Relaxed structures: P21/c SrNb2O6(010) on F-43m BN(110)

1 cell of SrNb2O6(010) on 9 of BN(110), with [100] along [1-1-4]; the film is strained by −0.3% and −1.6% in the plane and +1.1% along its normal. The learned potential PET-MAD placed the film on the substrate, for up to three pairs of terminations. DFT then relaxed up to 6 Å on each side of the interface, with the rest of the substrate held and the rest of the film rigid, and the same atoms of each slab alone.

The interface (99 B, 99 N, 28 Nb, 84 O and 14 Sr atoms), relaxed in r2SCAN+rVV10:
324
Lattice="2.5531 7.2211 0 -10.2122 3.6106 0 0 0 48" pbc="T T F"
N -6.383 2.765 7.424
N -3.83 2.765 7.424
N -1.277 2.765 7.424
N -8.936 6.375 7.424
N -6.383 6.375 7.424
N -3.83 6.375 7.424
N -1.277 6.375 7.424
N 1.276 6.375 7.424
N -6.383 9.986 7.424
B -7.66 3.421 7.643
B -5.107 3.421 7.643
B -2.554 3.421 7.643
B 0 3.421 7.643
B -7.66 7.031 7.643
B -5.107 7.031 7.643
B -2.554 7.031 7.643
B -0.001 7.031 7.643
B -7.66 10.642 7.643
B -3.83 1.801 8.647
B -1.277 1.801 8.647
B -8.936 5.412 8.647
B -6.383 5.412 8.647
B -3.83 5.412 8.647
B -1.277 5.412 8.647
B 1.276 5.412 8.647
B -6.383 9.022 8.647
B -3.83 9.022 8.647
N -2.553 0.923 8.665
N 0 0.923 8.665
N -7.66 4.534 8.665
N -5.106 4.534 8.665
N -2.553 4.534 8.665
N 0 4.534 8.665
N -7.66 8.144 8.665
N -5.106 8.144 8.665
N -2.553 8.144 8.665
N -6.383 2.706 9.972
N -3.83 2.706 9.972
N -1.277 2.706 9.972
B -7.659 3.607 9.988
B -5.106 3.607 9.988
B -2.553 3.607 9.988
B 0 3.607 9.988
N -8.936 6.317 9.972
N -6.383 6.317 9.972
N -3.83 6.317 9.972
N -1.277 6.317 9.972
N 1.276 6.317 9.972
B -7.659 7.217 9.988
B -5.106 7.217 9.988
B -2.553 7.217 9.988
B 0 7.217 9.988
N -6.383 9.928 9.972
B -7.659 10.828 9.988
N -2.553 0.903 11.24
N 0 0.903 11.24
B -3.83 1.805 11.24
B -1.276 1.805 11.24
N -7.659 4.513 11.24
N -5.106 4.513 11.24
N -2.553 4.513 11.24
N 0 4.513 11.24
B -8.936 5.416 11.24
B -6.383 5.416 11.24
B -3.83 5.416 11.24
B -1.277 5.416 11.24
B 1.277 5.416 11.24
N -7.659 8.124 11.24
N -5.106 8.124 11.24
N -2.553 8.124 11.24
B -6.383 9.026 11.24
B -3.83 9.026 11.24
B 0 0 12.517
N -6.383 2.708 12.517
N -3.83 2.708 12.517
N -1.277 2.708 12.517
B -7.659 3.611 12.517
B -5.106 3.611 12.517
B -2.553 3.611 12.517
B 0 3.611 12.517
N -8.936 6.319 12.517
N -6.383 6.319 12.517
N -3.83 6.319 12.517
N -1.276 6.319 12.517
N 1.277 6.319 12.517
B -7.659 7.221 12.517
B -5.106 7.221 12.517
B -2.553 7.221 12.517
B 0 7.221 12.517
N -6.383 9.929 12.517
N -2.553 0.903 13.793
N 0 0.903 13.793
B -3.83 1.805 13.793
B -1.276 1.805 13.793
N -7.659 4.513 13.793
N -5.106 4.513 13.793
N -2.553 4.513 13.793
N 0 4.513 13.793
B -8.936 5.416 13.793
B -6.383 5.416 13.793
B -3.83 5.416 13.793
B -1.277 5.416 13.793
B 1.277 5.416 13.793
N -7.659 8.124 13.793
N -5.106 8.124 13.793
N -2.553 8.124 13.793
B -6.383 9.026 13.793
B -3.83 9.026 13.793
B 0 0 15.07
N -6.383 2.708 15.07
N -3.83 2.708 15.07
N -1.277 2.708 15.07
B -7.659 3.611 15.07
B -5.106 3.611 15.07
B -2.553 3.611 15.07
B 0 3.611 15.07
N -8.936 6.319 15.07
N -6.383 6.319 15.07
N -3.83 6.319 15.07
N -1.276 6.319 15.07
N 1.277 6.319 15.07
B -7.659 7.221 15.07
B -5.106 7.221 15.07
B -2.553 7.221 15.07
B 0 7.221 15.07
N -6.383 9.929 15.07
N -2.553 0.903 16.346
N 0 0.903 16.346
B -3.83 1.805 16.346
B -1.276 1.805 16.346
N -7.659 4.513 16.346
N -5.106 4.513 16.346
N -2.553 4.513 16.346
N 0 4.513 16.346
B -8.936 5.416 16.346
B -6.383 5.416 16.346
B -3.83 5.416 16.346
B -1.277 5.416 16.346
B 1.277 5.416 16.346
N -7.659 8.124 16.346
N -5.106 8.124 16.346
N -2.553 8.124 16.346
B -6.383 9.026 16.346
B -3.83 9.026 16.346
B -0.005 0.003 17.645
N -6.389 2.706 17.616
N -3.829 2.706 17.608
N -1.277 2.702 17.619
B -7.678 3.607 17.593
B -5.108 3.599 17.581
B -2.537 3.594 17.594
B 0.003 3.619 17.634
N -8.939 6.323 17.623
N -6.385 6.316 17.624
N -3.825 6.312 17.612
N -1.278 6.32 17.623
N 1.28 6.317 17.632
B -7.674 7.229 17.645
B -5.108 7.2 17.591
B -2.546 7.213 17.605
B 0.012 7.211 17.635
N -6.378 9.921 17.615
N 0.003 0.895 18.933
B -3.82 1.756 18.863
B -1.274 1.765 18.944
N -7.667 4.549 18.913
N -5.102 4.537 18.891
N -2.553 4.525 18.917
N -0.01 4.53 18.905
B -6.399 5.421 18.923
B -3.809 5.416 18.914
B -1.262 5.421 18.93
N -7.649 8.134 18.943
N -5.093 8.105 18.917
N -0.008 8.106 18.92
N -2.559 8.154 18.871
B -6.386 9.002 18.93
B -3.827 9 18.889
B 1.278 5.419 18.973
B -8.969 5.456 18.974
B -7.665 3.437 19.878
B -2.53 3.439 19.937
B -5.132 3.46 19.874
B -5.106 6.971 19.919
N -3.855 2.76 20.11
B -2.555 7.249 20.105
N -6.298 9.914 20.147
N -1.313 2.716 20.151
N -6.376 2.801 20.169
B -0.053 3.566 20.164
N -6.362 6.32 20.201
N -3.814 6.348 20.167
N 1.291 6.296 20.231
N -8.95 6.376 20.178
N -1.337 6.36 20.156
B -7.682 7.161 20.206
B 0.027 7.153 20.244
B -7.603 10.725 20.206
O -9.943 4.287 21.42
O -0.373 4.482 21.352
O -2.518 7.931 21.43
O 0.024 7.99 21.462
O -7.624 7.847 21.647
Nb -3.804 2.108 22.146
O -3.057 4.035 22.063
Nb -2.285 5.749 22.104
Sr -4.941 8.726 22.323
Nb 1.036 4.911 22.471
Nb -0.785 1.323 22.733
Sr -7.288 5.522 22.69
O 0.259 2.833 23.07
O 1.333 6.609 23.109
O -5.281 2.476 23.224
O -3.672 6.513 23.196
O -1.099 5.672 23.506
O -2.558 1.897 23.619
O -7.706 3.374 23.981
O -6.142 7.412 24.04
O 1.334 4.629 24.549
O -5.326 4.839 24.469
O -0.169 0.892 24.68
Nb -5.704 3.115 25.107
Sr -1.565 3.634 25.091
Nb -4.409 6.588 25.068
O -7.986 5.763 25.204
O -3.777 8.364 25.334
Sr 0.199 6.947 25.42
Nb -8.773 3.94 25.47
Nb -7.405 7.567 25.483
O -3.052 5.668 26.013
O -6.708 9.389 26.039
O -4.126 2.839 26.061
O -6.889 3.59 26.512
O -5.693 6.756 26.514
O -1.748 1.844 26.877
O -0.644 4.952 26.884
O -9.225 4.635 27.332
O -1.517 7.568 27.302
O -8.192 7.513 27.36
Nb -3.633 2.069 27.906
Nb -2.341 5.755 27.939
O 1.31 6.585 27.936
Sr -4.924 8.779 27.906
Nb -0.594 1.321 28.313
O -2.98 4.022 28.279
Nb 0.67 4.856 28.279
Sr -6.967 5.436 28.308
O -5.221 2.361 28.884
O -0.165 3.044 28.917
O -3.696 6.705 28.855
O -2.482 1.54 29.34
O -1.034 5.656 29.336
O -7.589 3.346 29.699
O -6.14 7.46 29.705
O -5.267 4.848 30.121
O -0.11 0.556 30.153
O 1.411 4.903 30.183
Nb -5.7 3.128 30.725
Sr -1.859 3.634 30.731
O -8.088 5.826 30.756
Nb -4.436 6.663 30.761
Nb -8.74 3.864 31.136
Sr 0.186 6.977 31.134
Nb -7.454 7.552 31.1
O -3.799 8.39 31.104
O -4.119 2.828 31.708
O -3.086 5.709 31.679
O -6.623 9.37 31.742
O -6.856 3.65 32.161
O -5.75 6.753 32.155
O -1.748 1.844 32.522
O -0.644 4.952 32.529
O -1.517 7.568 32.948
O -9.225 4.635 32.977
O -8.192 7.513 33.005
Nb -3.633 2.069 33.551
Nb -2.341 5.755 33.584
O 1.31 6.585 33.581
Sr -4.924 8.779 33.551
O -2.98 4.022 33.925
Nb 0.67 4.856 33.924
Nb -0.594 1.321 33.958
Sr -6.967 5.436 33.953
O -5.221 2.361 34.529
O -3.696 6.705 34.501
O -0.165 3.044 34.563
O -2.482 1.54 34.986
O -1.034 5.656 34.981
O -7.599 3.396 35.373
O -6.188 7.429 35.373
O -0.112 0.556 35.809
O -5.203 4.824 35.775
O 1.418 4.918 35.828
Nb -5.685 3.081 36.367
Sr -1.892 3.651 36.437
Nb -4.424 6.614 36.39
O -8.118 5.839 36.633
Sr -0.027 7.053 36.743
O -3.845 8.399 36.703
Nb -8.761 3.923 36.82
Nb -7.451 7.646 36.806
O -4.119 2.634 37.293
O -2.978 5.828 37.288
O -6.572 9.35 37.369
O -6.796 3.621 37.814
O -5.69 6.725 37.808
O -1.535 1.718 38.055
O -0.395 4.944 38.059
O -9.144 4.401 38.785
O -8.007 7.603 38.791
O -1.555 7.588 38.754
Sr -4.756 8.716 39.053
O -2.932 4.01 39.167
Nb -3.724 2.242 39.332
Nb -2.43 5.879 39.331
Sr -6.97 5.433 39.351
Nb -0.704 1.272 39.59
Nb 0.541 4.779 39.588
O 1.47 6.52 39.791
O -5.305 2.629 40.083
O -3.905 6.572 40.076
O 0.191 2.91 40.247
O -2.368 1.667 40.566
O -1.02 5.47 40.569

The strained slab of P21/c SrNb2O6(010) alone (28 Nb, 84 O and 14 Sr atoms), relaxed in r2SCAN+rVV10:
126
Lattice="2.5531 7.2211 0 -10.2122 3.6106 0 0 0 33.6" pbc="T T F"
O -0.681 5.114 7.149
O -1.886 1.701 7.151
O -1.891 7.682 7.464
O -9.173 4.343 7.666
O -8.013 7.635 7.67
O -3.187 4.076 7.907
Nb -3.543 2.107 8.114
Nb -2.234 5.816 8.112
Nb -0.542 1.13 8.408
Nb 0.721 4.715 8.411
Sr -4.961 8.772 8.356
O 1.204 6.589 8.57
Sr -7.162 5.484 8.678
O -5.307 2.549 8.969
O -0.149 3.004 8.985
O -3.877 6.605 8.962
O -2.702 1.671 9.648
O -1.3 5.634 9.644
O -7.657 3.351 9.913
O -6.207 7.465 9.916
O -0.135 0.729 10.441
O -5.332 4.847 10.352
O 1.283 4.767 10.448
Nb -5.708 3.046 10.907
Nb -4.463 6.55 10.917
Sr -1.687 3.545 10.993
O -8.077 5.804 11.016
O -3.787 8.36 11.132
Sr 0.182 6.943 11.291
Nb -7.481 7.592 11.345
Nb -8.777 3.907 11.365
O -4.147 2.813 11.927
O -3.121 5.673 11.903
O -6.72 9.38 11.947
O -6.879 3.587 12.353
O -5.741 6.774 12.351
O -1.773 1.827 12.745
O -0.669 4.934 12.753
O -9.25 4.617 13.2
O -8.217 7.495 13.229
O -1.542 7.551 13.171
Nb -3.658 2.052 13.775
Nb -2.367 5.737 13.808
O 1.284 6.567 13.804
Sr -4.949 8.761 13.774
O -3.005 4.005 14.148
Nb 0.645 4.838 14.148
Nb -0.619 1.304 14.182
Sr -6.992 5.419 14.177
O -3.722 6.687 14.724
O -5.246 2.344 14.753
O -0.19 3.026 14.786
O -2.508 1.523 15.209
O -1.059 5.638 15.205
O -7.614 3.329 15.568
O -6.165 7.443 15.574
O -0.135 0.539 16.022
O -5.292 4.83 15.99
O 1.386 4.886 16.052
Nb -5.725 3.111 16.593
Sr -1.885 3.616 16.6
O -8.113 5.809 16.625
Nb -4.462 6.645 16.629
Nb -8.765 3.847 17.005
Sr 0.16 6.96 17.003
Nb -7.479 7.535 16.968
O -3.825 8.373 16.973
O -3.111 5.691 17.548
O -4.145 2.81 17.577
O -6.648 9.353 17.611
O -6.881 3.633 18.029
O -5.775 6.736 18.024
O -1.773 1.827 18.39
O -0.669 4.934 18.398
O -9.25 4.617 18.845
O -1.542 7.551 18.816
O -8.217 7.495 18.874
Nb -3.658 2.052 19.42
O 1.284 6.567 19.449
Sr -4.949 8.761 19.419
Nb -2.367 5.737 19.453
Nb -0.619 1.304 19.827
O -3.005 4.005 19.793
Nb 0.645 4.838 19.793
Sr -6.992 5.419 19.822
O -5.246 2.344 20.398
O -0.19 3.026 20.431
O -3.722 6.687 20.369
O -1.059 5.638 20.85
O -2.508 1.523 20.854
O -7.625 3.379 21.241
O -6.213 7.411 21.242
O -5.228 4.806 21.644
O -0.137 0.538 21.677
O 1.393 4.9 21.697
Nb -5.71 3.063 22.236
Sr -1.918 3.634 22.306
Nb -4.449 6.597 22.259
O -8.144 5.822 22.501
Sr -0.052 7.035 22.611
O -3.87 8.382 22.572
Nb -8.786 3.906 22.689
Nb -7.476 7.628 22.675
O -4.145 2.617 23.161
O -3.003 5.81 23.156
O -6.598 9.332 23.238
O -6.821 3.604 23.683
O -5.715 6.707 23.677
O -1.56 1.7 23.924
O -0.42 4.927 23.927
O -1.581 7.571 24.623
O -9.17 4.384 24.653
O -8.032 7.586 24.66
Sr -4.781 8.699 24.922
O -2.957 3.992 25.036
Nb -3.75 2.224 25.201
Sr -6.996 5.415 25.219
Nb -2.456 5.862 25.2
Nb -0.729 1.254 25.459
Nb 0.516 4.762 25.457
O 1.444 6.502 25.66
O -3.93 6.554 25.945
O -5.33 2.611 25.951
O 0.166 2.892 26.116
O -2.393 1.649 26.434
O -1.045 5.452 26.438
